Relaxed structures from a DFT study of the reaction O-Mo(NtBu)2(NMe2)* + H2O → O-Mo(NtBu)(NHtBu)(NMe2)(OH)* (addition across a double bond; following O-H* + Mo(NtBu)2(NMe2)2 → O-Mo(NtBu)2(NMe2)* + HNMe2; the grafted Mo is bonded to one O of the surface) on α-cristobalite SiO2(101) with 4.9 single silanols per nm²

They can include metastable forms and reference structures, such as a clean host or a free molecule. Learned potentials proposed many of the starting structures, and made any amorphous part.

A slab (C10H41MoN3O65Si32), relaxed in r2SCAN+rVV10 with the first 40 atoms held:
152
Lattice="12.8567 0 0 -2.0524 12.6918 0 0 0 27.5" pbc="T T F"
H 7.08 2.814 6
H 3.353 5.987 6
H -0.375 9.16 6
H 8.755 12.333 6
H 1.73 0.184 6.474
H 10.859 3.357 6.474
H 7.132 6.53 6.474
H 3.405 9.703 6.474
O 5.86 1.102 7.332
O 2.133 4.275 7.332
O 11.262 7.448 7.332
O 7.535 10.621 7.332
Si 6.589 2.542 7.355
Si 2.862 5.715 7.355
Si -0.866 8.888 7.355
Si 8.264 12.061 7.355
Si 2.254 0.295 7.843
O 9.267 0.518 7.773
Si 11.383 3.467 7.843
O 5.539 3.691 7.773
Si 7.656 6.64 7.843
O 1.812 6.864 7.773
Si 3.929 9.813 7.843
O 10.941 10.037 7.773
O 0 2.816 7.898
O 9.129 5.989 7.898
O 5.402 9.162 7.898
O 1.675 12.335 7.898
Si 5.232 0.017 8.345
O 2.383 1.84 8.29
Si 1.505 3.19 8.345
O 11.512 5.013 8.29
Si 10.634 6.363 8.345
O 7.785 8.186 8.29
Si 6.907 9.536 8.345
O 4.058 11.358 8.29
O 7.806 2.577 8.414
O 4.078 5.75 8.414
O 0.351 8.923 8.414
O 9.481 12.096 8.414
Si 10.78 11.24 8.845
Si 9.105 1.717 8.856
O 10.407 2.675 8.863
Si 5.376 4.893 8.859
O 6.682 5.843 8.865
Si 1.648 8.068 8.853
O 2.955 9.016 8.864
O -0.775 12.195 8.863
O 5.278 0.632 9.834
O 1.524 3.836 9.822
O 10.628 6.981 9.839
O 6.967 10.175 9.817
O 10.583 10.667 10.34
O 8.921 1.134 10.351
O 5.164 4.352 10.37
O 1.424 7.525 10.358
O 0.065 2.162 11.22
O 5.485 8.499 11.193
Si 6.274 9.918 11.242
Si 4.619 0.374 11.279
Si 0.852 3.577 11.259
O 9.205 5.332 11.318
Si 9.98 6.754 11.299
O 1.752 11.668 11.255
O 5.252 11.127 11.536
O 3.606 1.601 11.581
O -0.161 4.779 11.619
O 8.972 7.966 11.646
Si 9.376 1.325 11.895
Si 5.633 4.54 11.912
Si 1.923 7.717 11.887
Si 11.082 10.875 11.862
O 10.863 0.739 12.141
O 7.098 3.91 12.129
O 3.396 7.085 12.056
O -0.318 10.235 12.098
O 9.466 2.89 12.282
O 5.739 6.097 12.339
Si 4.931 7.495 12.345
O 2.045 9.264 12.331
O -1.652 12.442 12.251
O 5.761 0.371 12.426
Si 12.408 1.121 12.359
O 2.014 3.569 12.385
Si 8.642 4.272 12.417
O 11.164 6.777 12.405
O 7.413 9.926 12.387
Si 1.217 10.655 12.413
Si 3.342 2.71 12.726
O 8.347 0.506 12.832
Si -0.376 5.912 12.76
O 0.892 6.911 12.843
Si 8.757 9.114 12.775
O 10.024 10.12 12.823
Si 5.034 12.173 12.758
O 4.586 3.732 12.857
O -0.214 1.811 13.824
O 5.178 8.195 13.792
O 1.411 11.398 13.828
O 8.775 4.891 13.91
H 4.982 9.142 13.896
H 3.135 0.96 14.066
H 0.711 1.865 14.104
O 3.003 1.918 14.121
O 4.838 11.291 14.095
H 9.655 5.131 14.219
O -0.666 5.207 14.199
H -0.456 4.269 14.278
O 8.636 8.498 14.268
H 7.819 8.029 14.468
H 11.276 8.75 14.748
H 4.137 11.604 14.766
H 4.765 0.242 14.923
H 3.297 7.086 14.919
H 10.718 11.079 14.925
H 6.419 1.829 15.128
H -0.882 12.23 15.424
H 7.576 0.566 15.586
H 1.679 6.745 15.558
H -0.16 8.122 15.617
C -0.943 8.876 15.629
N -0.362 10.2 15.639
C -1.346 11.264 15.654
N 2.943 12.333 15.711
C 2.714 6.955 15.829
Mo 1.457 10.824 15.75
C 6.82 1.253 15.968
N 2.262 9.335 15.993
H 4.858 8.699 16.169
H 3.111 6.096 16.374
H 4.332 2.17 16.488
H 11.277 8.734 16.512
H 7.309 1.955 16.646
C 5.695 0.499 16.695
C 2.814 8.2 16.713
H -1.788 11.343 16.654
C 4.272 8.503 17.065
C 4.758 1.564 17.291
H 4.978 11.622 17.33
O 1.036 11.466 17.522
H 4.704 7.639 17.575
H 4.331 9.365 17.729
H 0.955 7.779 17.757
C 4.268 12.318 17.78
H 3.921 1.155 17.861
H 1.651 12.109 17.882
H 5.315 2.223 17.961
C 1.991 8.023 17.993
H 3.528 11.728 18.327
H 6.857 0.244 18.502
H 2.413 7.209 18.586
H 2.003 8.938 18.587

A slab (C10H41MoN3O65Si32), relaxed in r2SCAN+rVV10 with the first 40 atoms held:
152
Lattice="12.8567 0 0 -2.0524 12.6918 0 0 0 27.5" pbc="T T F"
H 7.08 2.814 6
H 3.353 5.987 6
H -0.375 9.16 6
H 8.755 12.333 6
H 1.73 0.184 6.474
H 10.859 3.357 6.474
H 7.132 6.53 6.474
H 3.405 9.703 6.474
O 5.86 1.102 7.332
O 2.133 4.275 7.332
O 11.262 7.448 7.332
O 7.535 10.621 7.332
Si 6.589 2.542 7.355
Si 2.862 5.715 7.355
Si -0.866 8.888 7.355
Si 8.264 12.061 7.355
Si 2.254 0.294 7.843
O 9.266 0.518 7.774
Si 11.383 3.467 7.843
O 5.539 3.691 7.774
Si 7.656 6.64 7.843
O 1.812 6.864 7.774
Si 3.929 9.813 7.843
O 10.942 10.037 7.774
O 0 2.816 7.898
O 9.129 5.989 7.898
O 5.402 9.162 7.898
O 1.675 12.335 7.898
Si 5.232 0.017 8.345
O 2.383 1.84 8.29
Si 1.505 3.19 8.345
O 11.512 5.013 8.29
Si 10.634 6.363 8.345
O 7.785 8.186 8.29
Si 6.907 9.536 8.345
O 4.058 11.358 8.29
O 7.806 2.577 8.414
O 4.078 5.75 8.414
O 0.351 8.923 8.414
O 9.48 12.096 8.414
Si 5.379 4.89 8.845
Si 9.108 1.72 8.851
O 10.408 2.678 8.863
O 6.677 5.849 8.863
Si 1.651 8.065 8.854
O 2.951 9.022 8.863
Si 10.78 11.238 8.852
O -0.775 12.194 8.864
O 1.524 3.867 9.802
O 10.669 7.012 9.82
O 6.905 10.2 9.818
O 5.214 0.611 9.853
O 5.21 4.257 10.321
O 10.588 10.657 10.347
O 8.936 1.154 10.352
O 1.468 7.485 10.352
O 0.107 2.19 11.222
Si 0.852 3.628 11.239
O 9.178 5.388 11.236
O 5.407 8.602 11.237
Si 4.59 0.444 11.335
Si 9.985 6.791 11.257
Si 6.231 9.996 11.271
O 1.703 11.753 11.427
O -0.193 4.815 11.568
O 8.98 8.011 11.574
O 5.256 11.225 11.64
O 3.614 1.698 11.651
Si 5.691 4.555 11.837
Si 9.425 1.399 11.877
Si 1.937 7.707 11.888
Si 11.066 10.873 11.879
O 10.896 0.788 12.132
O 5.826 6.14 12.065
O 3.409 7.094 12.145
O -0.342 10.227 12.146
O 9.552 2.973 12.221
O 7.146 3.934 12.155
O -1.651 12.444 12.231
O 2.023 3.704 12.345
Si 4.965 7.481 12.322
O 2.038 9.272 12.258
O 5.766 0.47 12.445
Si 12.45 1.142 12.354
Si 8.693 4.329 12.368
O 11.135 6.799 12.399
O 7.408 9.97 12.38
Si 1.192 10.633 12.487
Si 3.344 2.864 12.744
Si -0.398 5.928 12.73
Si 8.729 9.119 12.73
O 8.374 0.66 12.846
O 4.617 3.861 12.829
O 0.878 6.915 12.83
O 9.991 10.126 12.836
Si 5.062 12.335 12.815
O -0.149 1.819 13.817
O 8.928 4.998 13.84
O 5.247 8.015 13.823
O 1.382 11.149 13.995
H 0.759 1.728 14.149
O -0.737 5.183 14.142
H 6.17 8.166 14.07
O 8.395 8.372 14.141
O 2.944 2.269 14.196
H 9.844 4.976 14.153
H -0.362 4.304 14.272
H 8.738 7.479 14.261
O 4.988 11.697 14.292
H 3.487 1.592 14.632
H 2.977 8.637 14.578
H 4.2 11.257 14.658
H 5.579 2.726 14.832
H -1.028 10.621 14.93
H 10.55 11.836 15.07
H 6.773 1.46 15.181
C 2.554 8.395 15.549
H 1.478 8.593 15.521
C 6.142 2.231 15.622
C -1.41 11.433 15.554
H 2.694 7.328 15.732
N -0.415 12.479 15.712
H 5.229 9.354 15.814
Mo 1.459 11.819 15.823
N 4.373 0.599 16.072
H 6.785 2.977 16.092
H 0.12 1.107 16.309
N 3.05 10.653 16.308
H 1.778 1.717 16.522
H 3.701 3.173 16.521
H -1.702 11.016 16.527
C 1.143 0.835 16.588
C 3.226 9.226 16.636
C 5.216 1.624 16.678
C 4.734 8.968 16.702
H 4.944 7.9 16.78
H 3.762 11.179 16.805
H 6.761 0.247 17.34
C 4.309 2.696 17.29
O 0.739 11.242 17.544
H 1.129 0.485 17.63
H 5.158 9.466 17.58
C 6.048 0.95 17.774
H 4.932 3.459 17.76
H 3.655 2.261 18.047
H 1.534 8.846 17.984
C 2.625 8.845 18.001
H 1.399 10.771 18.06
H 6.62 1.711 18.307
H 2.942 7.833 18.266
H 5.406 0.431 18.487
H 2.982 9.513 18.792
